Relaxed surfaces of SnCo2Ta2W2Pb (I4/mmm)

Miller indices refer to the conventional cell with roughly a = 3.2 Å, c = 57.2 Å. A slab's termination, or an adsorbate's site, needn't be the most stable one. Unless it was free, the lattice is the bulk crystal's, which may come from another functional.

A (001) slab (8 Co, 4 Pb, 4 Sn, 8 Ta and 8 W atoms, net moment 0.1 μB), relaxed in r2SCAN:
32
Lattice="3.1684 0 0 0 3.1684 0 0 0 68.7443" pbc="T T F"
Pb 0 0 7.436
Co 1.584 1.584 9.414
Ta 0 0 10.685
W 1.584 1.584 12.395
W 0 0 13.928
Ta 1.584 1.584 15.576
Co 0 0 17.042
Sn 1.584 1.584 18.589
Sn 1.584 1.584 21.504
Co 0 0 23.053
Ta 1.584 1.584 24.516
W 0 0 26.166
W 1.584 1.584 27.701
Ta 0 0 29.405
Co 1.584 1.584 30.7
Pb 0 0 32.65
Pb 1.584 1.584 36.095
Co 0 0 38.044
Ta 1.584 1.584 39.339
W 0 0 41.044
W 1.584 1.584 42.578
Ta 0 0 44.228
Co 1.584 1.584 45.691
Sn 0 0 47.24
Sn 0 0 50.155
Co 1.584 1.584 51.702
Ta 0 0 53.168
W 1.584 1.584 54.817
W 0 0 56.349
Ta 1.584 1.584 58.06
Co 0 0 59.33
Pb 1.584 1.584 61.308
